Relaxed crystal structures

YNiAlSi (Cmcm), relaxed in r2SCAN:
{"group": "Cmcm", "cell": {"a": 4.069, "b": 16.965, "c": 3.969}, "sites": [["Y", "4c", 0, 0.1026, 0.25], ["Ni", "4c", 0, 0.3302, 0.25], ["Si", "4c", 0, 0.46, 0.25], ["Al", "4c", 0, 0.7504, 0.25]]}

Y2NiRh (Fm-3m), relaxed in PBEsol:
{"group": "Fm-3m", "cell": {"a": 6.727}, "sites": [["Y", "8c", 0.25, 0.25, 0.25], ["Ni", "4a", 0, 0, 0], ["Rh", "4b", 0.5, 0.5, 0.5]]}

LuYNiRh (F-43m), relaxed in r2SCAN:
{"group": "F-43m", "cell": {"a": 6.716}, "sites": [["Y", "4c", 0.25, 0.25, 0.25], ["Lu", "4d", 0.75, 0.75, 0.75], ["Ni", "4a", 0, 0, 0], ["Rh", "4b", 0.5, 0.5, 0.5]]}

Y3NiRh2 (P-3m1), relaxed in r2SCAN:
{"group": "P-3m1", "cell": {"a": 4.813, "c": 5.91}, "sites": [["Y", "1b", 0, 0, 0.5], ["Y", "2d", "1/3", "2/3", 0.1656], ["Ni", "1a", 0, 0, 0], ["Rh", "2d", "1/3", "2/3", 0.6686]]}

Y4NiRh2Pd (R-3m), relaxed in PBEsol:
{"group": "R-3m", "cell": {"a": 4.797, "c": 23.497}, "sites": [["Y", "6c", 0, 0, 0.1231], ["Y", "6c", 0, 0, 0.3732], ["Ni", "3a", 0, 0, 0], ["Pd", "3b", 0, 0, 0.5], ["Rh", "6c", 0, 0, 0.2498]]}

Y5Ni2Rh3 (R-3m), relaxed in r2SCAN:
{"group": "R-3m", "cell": {"a": 4.813, "c": 29.488}, "sites": [["Y", "6c", 0, 0, 0.0996], ["Y", "6c", 0, 0, 0.3002], ["Y", "3b", 0, 0, 0.5], ["Ni", "6c", 0, 0, 0.4004], ["Rh", "3a", 0, 0, 0], ["Rh", "6c", 0, 0, 0.2005]]}

Y3NiRh2 (Cmcm), relaxed in r2SCAN:
{"group": "Cmcm", "cell": {"a": 3.857, "b": 10.615, "c": 12.211}, "sites": [["Y", "4c", 0, 0.1492, 0.25], ["Y", "8f", 0, 0.8611, 0.0824], ["Ni", "4c", 0, 0.4296, 0.25], ["Rh", "8f", 0, 0.5819, 0.0888]]}

Y3NiRh2 (Pnma), relaxed in r2SCAN:
{"group": "Pnma", "cell": {"a": 7.245, "b": 12.27, "c": 5.636}, "sites": [["Y", "4c", 0.175, 0.25, 0.1269], ["Y", "8d", 0.1817, 0.5826, 0.1326], ["Ni", "4c", 0.0349, 0.25, 0.6331], ["Rh", "8d", 0.0406, 0.5889, 0.6407]]}
